Relaxed structures from a DFT study of one Al atom on free-standing monolayer 1T-TiS2 with one S vacancy in the upper face

They can include metastable forms and reference structures, such as a clean host or a free molecule. Learned potentials proposed many of the starting structures, and made any amorphous part.

A slab (S31Ti16), relaxed in r2SCAN+rVV10:
47
Lattice="13.645 0 0 -6.8225 11.8169 0 0 0 17" pbc="T T F"
S 3.554 2.04 7.004
S 10.095 2.042 7
S 6.827 7.704 7.004
S 6.826 1.991 7.131
S -1.72 4.914 7.134
S 1.714 4.921 7.127
S 5.145 4.902 7.136
S 3.396 7.846 7.13
S -3.416 7.851 7.137
S 0 7.864 7.125
S -1.69 10.818 7.13
S 1.68 10.813 7.127
S 5.144 10.834 7.123
S 0.002 1.886 7.166
S 8.525 4.911 7.155
S -5.173 10.854 7.165
Ti 1.994 1.133 8.302
Ti 11.656 1.098 8.267
Ti 6.795 9.531 8.267
Ti 0.009 3.902 8.498
Ti -1.675 6.9 8.511
Ti 1.688 6.88 8.542
Ti 3.398 9.834 8.514
Ti -3.42 9.858 8.507
Ti 5.212 0.972 8.562
Ti 8.435 0.957 8.561
Ti 6.822 3.922 8.62
Ti 3.454 4.002 8.561
Ti 10.209 3.99 8.579
Ti 5.057 6.812 8.564
Ti 8.575 6.828 8.587
Ti -0.007 9.829 8.554
S 3.348 0.022 9.889
S 10.304 0.02 9.876
S 1.704 2.872 9.883
S 11.924 2.852 9.861
S -0.013 5.871 9.936
S -1.735 8.85 9.941
S 1.72 8.856 9.945
S 5.18 8.894 9.872
S 8.441 8.884 9.864
S 5.113 2.942 9.979
S 8.532 2.934 9.976
S -3.404 5.9 9.986
S 3.38 5.909 9.994
S 6.816 5.905 9.975
S -0.007 11.767 10

A slab (S31Ti16), relaxed in r2SCAN+rVV10:
47
Lattice="13.645 0 0 -6.8225 11.8169 0 0 0 17" pbc="T T F"
S 3.547 2.074 7.004
S 10.085 2.074 7
S 6.816 7.74 7.005
S -0.005 1.967 7.124
S 5.133 4.931 7.136
S 8.494 4.931 7.131
S -1.719 4.977 7.127
S 1.709 4.974 7.13
S -3.409 7.893 7.131
S -0.006 7.907 7.125
S 3.401 7.893 7.128
S -1.702 10.871 7.138
S 1.69 10.871 7.134
S 6.815 1.999 7.155
S -5.181 10.891 7.166
S 5.173 10.894 7.167
Ti 1.949 1.188 8.268
Ti 11.683 1.195 8.267
Ti 6.821 9.545 8.302
Ti -0.012 3.978 8.515
Ti 1.692 6.936 8.542
Ti -0.007 9.839 8.512
Ti -3.442 9.871 8.509
Ti 3.431 9.88 8.499
Ti 5.179 0.998 8.588
Ti 8.454 1.002 8.58
Ti 6.819 3.97 8.62
Ti 3.435 4.052 8.565
Ti 10.194 4.055 8.56
Ti 5.067 6.846 8.561
Ti 8.569 6.838 8.562
Ti -1.711 6.929 8.554
S 3.333 0.086 9.866
S 10.297 0.086 9.862
S 1.693 2.905 9.873
S 11.94 2.905 9.876
S -0.004 5.921 9.945
S -1.726 8.916 9.942
S 1.714 8.914 9.936
S 5.17 8.926 9.883
S 8.461 8.928 9.889
S 6.817 0.02 9.986
S 5.1 2.984 9.976
S 8.53 2.982 9.976
S 6.814 5.939 9.98
S -3.388 5.96 10
S 3.378 5.957 9.995

A slab (AlS31Ti16, net moment 1 μB), relaxed in r2SCAN+rVV10:
48
Lattice="13.645 0 0 -6.8225 11.8169 0 0 0 17" pbc="T T F"
S 3.562 2.063 6.965
S 10.071 2.062 6.959
S 6.817 7.764 7.03
S 6.817 2.019 7.072
S -1.731 4.933 7.108
S 1.722 4.932 7.108
S 5.137 4.945 7.11
S 8.495 4.944 7.108
S -3.414 7.857 7.102
S -0.006 7.871 7.096
S 3.404 7.857 7.098
S -5.136 10.828 7.064
S -1.692 10.826 7.076
S 1.681 10.825 7.071
S 5.128 10.832 7.065
S -0.005 1.926 7.239
Ti 2.015 1.018 8.218
Ti 11.614 1.024 8.219
Ti 6.817 9.593 8.307
Ti -0.005 4.062 8.431
Ti 5.21 0.983 8.496
Ti 8.424 0.985 8.494
Ti 3.478 3.988 8.514
Ti 10.159 3.989 8.514
Ti -1.708 6.931 8.523
Ti 1.693 6.936 8.516
Ti -3.399 9.826 8.482
Ti 3.387 9.831 8.473
Ti -0.005 9.857 8.474
Ti 6.822 3.954 8.577
Ti 5.063 6.837 8.569
Ti 8.575 6.832 8.571
S 3.366 0.021 9.848
S 10.262 0.02 9.846
S 5.109 2.946 9.932
S 8.52 2.946 9.933
S -0.006 5.912 9.93
S -1.723 8.884 9.917
S 1.709 8.885 9.915
S 5.165 8.926 9.864
S 8.466 8.926 9.867
S -0.007 11.787 9.941
Al -0.005 1.387 10.041
S 1.697 2.921 9.954
S 11.936 2.92 9.955
S -3.395 5.918 9.966
S 3.383 5.92 9.957
S 6.816 5.915 9.967

A slab (AlS31Ti16, net moment 1 μB), relaxed in r2SCAN+rVV10:
48
Lattice="13.645 0 0 -6.8225 11.8169 0 0 0 17" pbc="T T F"
S 3.516 2.031 6.463
S 10.062 2.035 6.457
S 6.793 7.699 6.457
S 6.79 1.982 6.553
S -1.766 4.936 6.566
S 1.642 4.92 6.596
S 5.112 4.89 6.552
S 8.486 4.901 6.553
S -3.43 7.82 6.569
S -0.044 7.856 6.585
S 3.36 7.857 6.579
S -1.742 10.785 6.593
S 1.66 10.801 6.578
S 5.136 10.846 6.625
S -0.03 1.903 6.663
S -5.191 10.844 6.667
Ti 1.938 1.124 7.725
Ti 11.611 1.129 7.761
Ti 6.781 9.493 7.76
Ti 5.223 0.918 7.937
Ti -0.159 3.994 7.933
Ti 3.404 4.065 7.934
Ti -3.442 9.686 7.935
Ti 8.401 0.95 7.993
Ti 6.879 3.97 7.995
Ti 10.147 3.998 8.042
Ti 5.018 6.8 7.992
Ti 8.537 6.788 8.046
Ti 1.663 6.919 7.991
Ti -0.002 9.803 7.995
Ti 3.41 9.852 7.979
Ti -1.711 6.893 8.06
S 10.251 0.026 9.346
S 5.146 8.868 9.345
S 8.433 8.857 9.349
S 3.298 0 9.4
S 1.647 2.86 9.401
S 8.479 2.939 9.419
S 11.885 2.88 9.35
S -0.035 5.863 9.418
S 3.343 5.903 9.438
S 6.783 5.879 9.415
S -1.767 8.858 9.424
S 1.694 8.859 9.413
S -0.043 11.767 9.442
S 5.1 2.949 9.453
S 10.221 5.905 9.474
Al 3.384 1.956 10.543

A slab (AlS31Ti16, net moment 1 μB), relaxed in r2SCAN+rVV10:
48
Lattice="13.645 0 0 -6.8225 11.8169 0 0 0 17" pbc="T T F"
S 3.603 2.08 6.701
S -0.079 1.959 6.814
S -5.165 10.77 6.815
S 6.839 1.988 6.936
S 10.097 2.021 6.854
S -1.77 4.94 6.916
S 1.689 4.923 6.924
S 5.138 4.932 6.938
S 6.798 7.737 6.858
S -3.43 7.818 6.92
S -0.024 7.866 6.928
S 3.4 7.857 6.943
S -1.716 10.818 6.923
S 1.679 10.833 6.94
S 8.482 4.901 6.958
S 5.139 10.847 6.959
Ti 1.878 1.086 7.768
Ti 11.694 1.114 8.127
Ti 6.809 9.576 8.131
Ti -0.072 3.968 8.248
Ti 5.149 1.004 8.305
Ti 3.444 3.96 8.304
Ti 1.679 6.906 8.32
Ti -3.424 9.776 8.257
Ti -0.009 9.832 8.326
Ti 3.408 9.853 8.322
Ti 8.424 0.971 8.397
Ti 6.83 3.941 8.423
Ti 10.178 3.998 8.389
Ti 5.05 6.814 8.402
Ti 8.548 6.816 8.394
Ti -1.712 6.894 8.37
S 3.237 0.033 9.606
S 1.641 2.789 9.601
S 10.283 0.028 9.702
S 5.055 2.923 9.748
S 11.961 2.878 9.69
S -0.015 5.86 9.73
S -1.759 8.879 9.736
S 1.696 8.861 9.742
S 5.162 8.898 9.702
S 8.467 8.927 9.694
S 8.504 2.945 9.808
S -3.4 5.919 9.817
S 3.357 5.88 9.765
S 6.8 5.899 9.808
S -0.055 11.79 9.768
Al 0.984 0.566 10.299

A slab (AlS31Ti16, net moment 1 μB), relaxed in r2SCAN+rVV10:
48
Lattice="13.645 0 0 -6.8225 11.8169 0 0 0 17" pbc="T T F"
S 10.1 2.046 6.944
S 3.534 2.07 6.885
S 6.797 7.722 6.885
S -0.038 1.963 6.997
S 6.817 2.005 7.024
S 5.12 4.922 7.003
S 8.495 4.911 7.024
S -1.751 4.953 7.023
S 1.682 4.951 6.999
S -3.436 7.868 7.029
S -0.031 7.896 7.018
S 3.375 7.884 6.999
S -1.71 10.858 7.029
S 1.657 10.857 7.023
S 5.103 10.868 6.997
S -5.173 10.865 7.082
Ti 1.882 1.202 8.138
Ti 6.721 9.586 8.137
Ti 11.677 1.136 8.228
Ti -3.354 9.814 8.341
Ti -0.035 3.957 8.394
Ti 3.424 4.028 8.419
Ti 5.046 6.837 8.419
Ti 8.509 6.821 8.449
Ti -1.706 6.892 8.444
Ti 1.672 6.913 8.388
Ti 0.001 9.849 8.444
Ti 3.377 9.869 8.394
Ti 5.169 1.037 8.45
Ti 8.412 0.991 8.483
Ti 6.812 3.945 8.493
Ti 10.171 4.036 8.483
S 10.279 0.036 9.786
S 1.674 2.912 9.759
S 11.931 2.898 9.786
S -0.014 5.905 9.831
S -1.746 8.886 9.84
S 1.702 8.877 9.831
S 5.138 8.911 9.759
S 3.323 0.024 9.857
S 5.074 2.977 9.858
S 8.497 2.973 9.885
S -3.414 5.941 9.889
S 3.363 5.937 9.851
S 6.782 5.934 9.857
S 8.463 8.927 9.857
S -0.029 11.803 9.89
Al -5.704 11.171 10.115

A slab (AlS31Ti16, net moment 3 μB), relaxed in r2SCAN+rVV10:
48
Lattice="13.645 0 0 -6.8225 11.8169 0 0 0 17" pbc="T T F"
Al -0.003 0.003 6.471
S 3.562 2.058 7.538
S 10.081 2.057 7.535
S 6.821 7.702 7.536
S -0.003 1.94 7.648
S -1.707 4.943 7.644
S 1.704 4.944 7.649
S -3.397 7.869 7.649
S 0 7.878 7.629
S 3.394 7.87 7.649
S -1.691 10.823 7.649
S 1.689 10.824 7.645
S 5.142 10.85 7.646
S 6.821 1.993 7.652
S 5.138 4.911 7.652
S 8.506 4.912 7.651
S -5.151 10.852 7.651
Ti 2.034 1.179 8.876
Ti 11.608 1.177 8.873
Ti 6.818 9.466 8.874
Ti -1.704 6.895 9.028
Ti 1.696 6.899 9.024
Ti 0 9.846 9.028
Ti 5.221 0.985 9.102
Ti 8.422 0.984 9.098
Ti 6.826 3.934 9.137
Ti 3.465 4.033 9.099
Ti 10.181 4.031 9.096
Ti -0.005 4.088 9.091
Ti 5.063 6.8 9.098
Ti 8.579 6.799 9.101
Ti -3.281 9.771 9.095
Ti 3.283 9.778 9.092
S 3.343 0.015 10.4
S 10.293 0.017 10.402
S 1.682 2.895 10.401
S 11.954 2.895 10.402
S 5.157 8.913 10.4
S 8.48 8.914 10.399
S 5.114 2.956 10.507
S 8.526 2.956 10.509
S -3.377 5.931 10.527
S -0.002 5.924 10.496
S 3.371 5.932 10.525
S 6.82 5.91 10.506
S -1.7 8.861 10.502
S 1.692 8.859 10.496
S -0.003 11.776 10.529

A slab (AlS31Ti16, net moment 1 μB), relaxed in r2SCAN+rVV10:
48
Lattice="13.645 0 0 -6.8225 11.8169 0 0 0 17" pbc="T T F"
Al 6.821 9.918 6.288
S 3.537 2.039 7.624
S 10.106 2.038 7.622
S 6.822 1.991 7.741
S 1.716 4.95 7.721
S -1.718 4.951 7.719
S 5.137 4.952 7.741
S 8.503 4.952 7.738
S -0.002 7.884 7.739
S 6.822 7.87 7.741
S -0.001 1.913 7.758
S -3.417 7.895 7.787
S 3.416 7.896 7.783
S -1.717 10.816 7.779
S 1.712 10.817 7.777
S -5.253 10.8 7.959
S 5.249 10.801 7.957
Ti 1.965 1.19 8.951
Ti 11.675 1.191 8.95
Ti -0.006 3.931 9.093
Ti -1.682 6.878 9.143
Ti 1.671 6.88 9.137
Ti -0.002 9.851 9.147
Ti 5.199 0.995 9.185
Ti 8.443 0.994 9.183
Ti 3.463 4.031 9.156
Ti 6.825 3.954 9.198
Ti 10.178 4.032 9.155
Ti 5.028 6.818 9.234
Ti 8.613 6.816 9.236
Ti -3.354 9.811 9.243
Ti 3.35 9.811 9.237
Ti 6.822 9.47 9.35
S 3.346 0.057 10.506
S 10.294 0.057 10.504
S 1.697 2.911 10.498
S 11.943 2.912 10.499
S -0.002 5.88 10.549
S 5.115 2.967 10.577
S 8.525 2.968 10.578
S -3.35 5.904 10.626
S 3.346 5.903 10.622
S 6.819 5.902 10.589
S -1.681 8.852 10.601
S 1.674 8.853 10.599
S -0.002 11.802 10.614
S -5.066 8.842 10.712
S 5.06 8.842 10.708

A slab (AlS31Ti16, net moment 1 μB), relaxed in r2SCAN+rVV10:
48
Lattice="13.645 0 0 -6.8225 11.8169 0 0 0 17" pbc="T T F"
Al 13.641 0.004 6.294
S 3.537 2.045 7.739
S 10.104 2.044 7.738
S 6.82 7.732 7.741
S 6.819 1.995 7.834
S -1.711 4.932 7.835
S 1.709 4.931 7.837
S 5.132 4.915 7.838
S 8.505 4.915 7.835
S -3.408 7.873 7.838
S -0.002 7.879 7.824
S 3.407 7.871 7.836
S -1.698 10.832 7.837
S 1.694 10.832 7.833
S -0.002 1.887 7.899
S -5.19 10.874 7.896
S 5.185 10.874 7.896
Ti 2.011 1.159 9.091
Ti 11.63 1.162 9.091
Ti 6.823 9.497 9.091
Ti -1.708 6.894 9.214
Ti 1.701 6.896 9.207
Ti -0.001 9.851 9.214
Ti 5.213 0.989 9.286
Ti 8.426 0.99 9.282
Ti 6.823 3.938 9.304
Ti -0.004 3.998 9.258
Ti 3.461 4.02 9.286
Ti 10.18 4.024 9.282
Ti 5.071 6.81 9.286
Ti 8.572 6.808 9.286
Ti -3.359 9.818 9.263
Ti 3.356 9.821 9.256
S 3.364 0.019 10.62
S 10.275 0.018 10.617
S 1.696 2.908 10.616
S 11.944 2.908 10.617
S 5.151 8.894 10.615
S 8.488 8.896 10.619
S 5.119 2.958 10.692
S 8.521 2.958 10.69
S -3.373 5.932 10.706
S -0.001 5.908 10.653
S 3.372 5.931 10.703
S 6.819 5.905 10.691
S -1.709 8.865 10.656
S 1.705 8.864 10.652
S -0.002 11.772 10.706

A slab (AlS31Ti16, net moment 1 μB), relaxed in r2SCAN+rVV10:
48
Lattice="13.645 0 0 -6.8225 11.8169 0 0 0 17" pbc="T T F"
S 10.134 2.027 7.044
S 3.569 2.062 6.985
S 6.821 7.695 6.985
S -0.019 1.965 7.08
S 6.853 1.983 7.135
S -1.728 4.941 7.115
S 1.705 4.947 7.091
S 5.154 4.902 7.092
S 8.532 4.891 7.135
S -3.417 7.862 7.128
S -0.012 7.885 7.113
S 3.391 7.866 7.091
S -1.694 10.845 7.128
S 1.679 10.843 7.115
S 5.111 10.851 7.081
S -5.16 10.857 7.286
Ti 1.879 1.261 8.235
Ti 6.67 9.559 8.235
Ti 11.711 1.116 8.327
Ti 5.184 1.024 8.533
Ti -0.012 3.974 8.494
Ti 3.456 4.03 8.517
Ti 5.06 6.808 8.517
Ti 8.528 6.815 8.533
Ti -1.676 6.877 8.538
Ti 1.703 6.894 8.488
Ti -3.295 9.78 8.467
Ti 0.029 9.83 8.538
Ti 3.374 9.84 8.494
Ti 8.449 0.971 8.592
Ti 6.837 3.93 8.601
Ti 10.206 4.014 8.592
S 10.307 0.019 9.882
S 1.695 2.919 9.869
S 11.959 2.881 9.882
S 0.004 5.896 9.934
S 1.718 8.866 9.934
S 5.142 8.889 9.869
S 3.384 0.025 9.982
S 5.102 2.962 9.952
S 8.525 2.956 9.99
S -3.4 5.924 9.985
S 3.374 5.93 9.959
S 6.808 5.917 9.952
S -1.705 8.862 9.957
S 8.493 8.875 9.982
Al -5.604 11.114 10.015
S -0.008 11.8 9.985

A slab (AlS31Ti16, net moment 1 μB), relaxed in r2SCAN+rVV10:
48
Lattice="13.645 0 0 -6.8225 11.8169 0 0 0 17" pbc="T T F"
S 3.512 2.029 7.034
S 10.076 2.063 6.964
S 6.822 7.698 6.97
S 0.011 1.96 7.069
S 6.793 1.987 7.113
S -1.707 4.947 7.075
S 1.726 4.939 7.103
S 5.114 4.894 7.115
S 8.487 4.902 7.076
S -3.394 7.868 7.079
S 0.008 7.885 7.101
S 3.417 7.858 7.113
S -5.117 10.849 7.068
S -1.683 10.843 7.106
S 1.69 10.848 7.113
S 5.157 10.858 7.249
Ti 11.748 1.249 8.224
Ti 6.957 9.561 8.223
Ti 1.928 1.115 8.312
Ti 3.304 9.787 8.437
Ti 8.452 1.024 8.518
Ti 0.005 3.967 8.477
Ti 10.186 4.029 8.498
Ti 5.115 6.811 8.52
Ti 8.583 6.81 8.5
Ti -1.71 6.892 8.479
Ti 1.668 6.88 8.521
Ti -3.381 9.844 8.486
Ti -0.029 9.83 8.527
Ti 5.197 0.973 8.575
Ti 6.813 3.931 8.583
Ti 3.437 4.012 8.573
S 3.33 0.02 9.871
S 1.68 2.879 9.868
S 11.942 2.919 9.852
S 8.536 2.964 9.938
S -3.383 5.928 9.947
S -0.012 5.893 9.92
S 6.831 5.918 9.938
S -1.727 8.866 9.922
S 1.704 8.865 9.936
S 8.495 8.889 9.854
S 10.264 0.02 9.961
S 5.112 2.955 9.971
S 3.392 5.926 9.962
S 5.145 8.884 9.961
Al 5.619 11.126 10.036
S 0.004 11.797 9.97

A slab (AlS31Ti16, net moment 3 μB), relaxed in r2SCAN+rVV10:
48
Lattice="13.645 0 0 -6.8225 11.8169 0 0 0 17" pbc="T T F"
S 10.026 2.153 6.596
S 1.463 10.991 6.58
S -1.671 4.913 6.809
S 0.018 7.841 6.791
S 6.653 2.125 6.914
S 1.781 4.877 6.874
S 3.535 7.876 6.859
S 0.152 1.77 7.003
S 5.138 4.971 7.03
S 8.465 5.054 7.001
S -1.902 10.846 7.032
S 5.094 10.833 7.023
S 3.316 1.923 7.106
S -3.36 7.982 7.128
S 7.004 8.234 7.556
Ti 11.657 1.278 7.822
Ti 2.992 9.941 7.831
Ti 8.289 1.169 8.153
Ti 0.016 3.923 8.242
Ti 10.208 4.046 8.232
Ti 1.723 6.888 8.199
Ti -0.042 9.859 8.169
Ti -1.516 6.764 8.271
Ti 3.46 4.018 8.409
Ti 5.081 6.88 8.436
Ti 5.06 0.997 8.455
Ti 6.815 4.086 8.512
Ti 8.84 6.814 8.552
Ti 1.754 1.174 8.685
Ti -3.026 9.657 8.771
Al 5.247 10.702 9.281
S 10.203 0.063 9.506
S 11.907 2.817 9.55
S 1.752 8.947 9.521
S 6.899 0.036 9.664
S 8.561 2.945 9.691
S 0.124 5.867 9.691
S -3.147 5.726 9.826
S 3.357 5.939 9.79
Ti 7.106 8.645 9.772
S 1.669 3.038 9.906
S 5.115 3.012 9.851
S -1.323 8.74 9.871
S -6.378 11.159 9.908
S -3.353 11.789 9.898
S 6.876 6.061 9.967
S 4.822 8.735 10.258
S -4.399 8.484 10.42

A slab (AlS31Ti16, net moment 1 μB), relaxed in r2SCAN+rVV10:
48
Lattice="13.645 0 0 -6.8225 11.8169 0 0 0 17" pbc="T T F"
S 4.923 10.927 6.661
S 10.19 2.053 6.829
S 1.565 10.957 6.781
S 0.087 1.972 6.867
S 3.389 1.955 6.946
S 6.769 2.024 6.925
S 1.737 4.945 6.852
S -1.724 4.96 6.863
S -0.013 7.899 6.867
S 3.41 7.904 6.858
S 5.211 4.977 6.968
S -1.823 10.798 7.038
S 8.541 5.034 7.073
S -3.382 8.01 7.165
S 6.984 8.098 7.614
Ti 3.147 9.952 8.148
Ti 11.873 1.134 8.151
Ti -0.012 4.019 8.23
Ti 1.647 6.907 8.244
Al 6.139 10.089 8.234
Ti 8.486 1.033 8.319
Ti 3.446 4.024 8.297
Ti 10.269 3.961 8.317
Ti 4.86 6.838 8.328
Ti 0.053 9.877 8.295
Ti 5.068 0.978 8.394
Ti 6.843 3.845 8.382
Ti -1.555 6.813 8.356
Ti 1.717 1.317 8.469
Ti 8.888 6.81 8.611
Ti -3.027 9.707 8.767
S -6.747 11.71 9.504
S 10.232 0.049 9.609
S 6.845 0.037 9.741
S -1.656 2.913 9.677
S 1.699 8.886 9.688
S 3.346 0.025 9.756
S 8.557 2.946 9.76
S 5.107 2.974 9.772
S 1.698 3.086 9.811
S 0.097 5.876 9.757
S 3.338 5.925 9.783
S -3.184 5.754 9.92
S -1.397 8.778 9.948
S 4.819 8.977 9.851
S 6.798 5.862 9.971
Ti 6.926 8.085 10.033
S -4.599 8.698 10.339

A slab (AlS31Ti16, net moment 1 μB), relaxed in r2SCAN+rVV10:
48
Lattice="13.645 0 0 -6.8225 11.8169 0 0 0 17" pbc="T T F"
S 4.719 11.063 6.382
S 10 2.144 6.725
S 3.344 7.902 6.802
S 1.422 10.961 6.821
S -1.661 4.959 6.943
S -0.059 7.928 6.94
S 6.693 2.08 7.036
S 1.721 4.912 6.958
S 5.118 4.916 6.979
S 8.515 4.929 6.997
S 0.124 1.825 7.08
S 3.45 1.987 7.08
S 6.941 7.795 7.07
S -3.376 8.04 7.227
S -1.911 10.853 7.23
Al 6.15 9.828 7.378
Ti 11.6 1.198 7.925
Ti 3.077 9.954 8.046
Ti 4.897 6.857 8.248
Ti -0.001 3.916 8.325
Ti 10.25 4.024 8.348
Ti 1.633 6.907 8.307
S -5.636 10.679 8.259
Ti 8.365 1.082 8.37
Ti -1.572 6.872 8.43
Ti -0.109 9.901 8.402
Ti 6.825 3.988 8.469
Ti 3.44 4.052 8.461
Ti 8.882 6.7 8.49
Ti 5.153 1.042 8.609
Ti 1.945 1.2 8.552
Ti -3.338 9.768 8.925
S 10.279 0.058 9.485
Ti 7.227 8.522 9.466
S 5.02 9.164 9.453
S 11.927 2.812 9.629
S 1.747 8.942 9.67
S 8.526 2.991 9.802
S 0.081 5.848 9.799
S 3.379 6.035 9.817
S 6.82 6.164 9.814
S 6.879 0.014 9.891
S 1.683 3.015 9.903
S 5.141 3.096 9.919
S -3.196 5.752 9.933
S -1.483 8.787 9.994
S 3.439 0.105 10.07
S -4.499 8.5 10.618

A slab (AlS31Ti16, net moment 1 μB), relaxed in r2SCAN+rVV10:
48
Lattice="13.645 0 0 -6.8225 11.8169 0 0 0 17" pbc="T T F"
S 10.026 2.096 6.69
S 0.061 1.964 6.813
S 3.536 2.035 6.842
S 6.833 7.745 6.842
S 5.157 10.79 6.813
S 6.792 2.002 6.915
S -1.701 4.937 6.911
S 1.757 4.95 6.906
S 5.145 4.913 6.948
S 8.489 4.943 6.915
S 3.419 7.829 6.906
S -3.408 7.87 6.933
S 0.012 7.877 6.921
S -1.692 10.842 6.933
S 1.701 10.83 6.912
S -5.148 10.856 6.946
Ti 11.737 1.107 7.774
Ti 1.944 1.118 8.114
Ti 6.832 9.583 8.114
Ti 0.054 3.973 8.234
Ti 3.414 9.793 8.235
Ti 8.477 1.017 8.29
Ti 10.186 3.974 8.29
Ti -1.705 6.91 8.316
Ti -0.01 9.847 8.317
Ti -3.424 9.86 8.328
Ti 5.218 0.984 8.385
Ti 3.455 4.005 8.377
Ti 6.811 3.951 8.405
Ti 5.086 6.832 8.377
Ti 8.584 6.814 8.385
Ti 1.686 6.91 8.352
S 10.394 0.041 9.599
S 11.988 2.804 9.599
S 3.348 0.039 9.694
S 1.673 2.889 9.673
S 8.57 2.936 9.736
S 0.004 5.869 9.718
S -1.71 8.871 9.735
S 1.747 8.887 9.719
S 5.163 8.932 9.673
S 8.467 8.906 9.694
S 5.125 2.958 9.792
S -3.368 5.894 9.759
S 3.39 5.926 9.796
S 6.828 5.908 9.792
S 0.038 11.796 9.76
Al 12.645 0.585 10.31
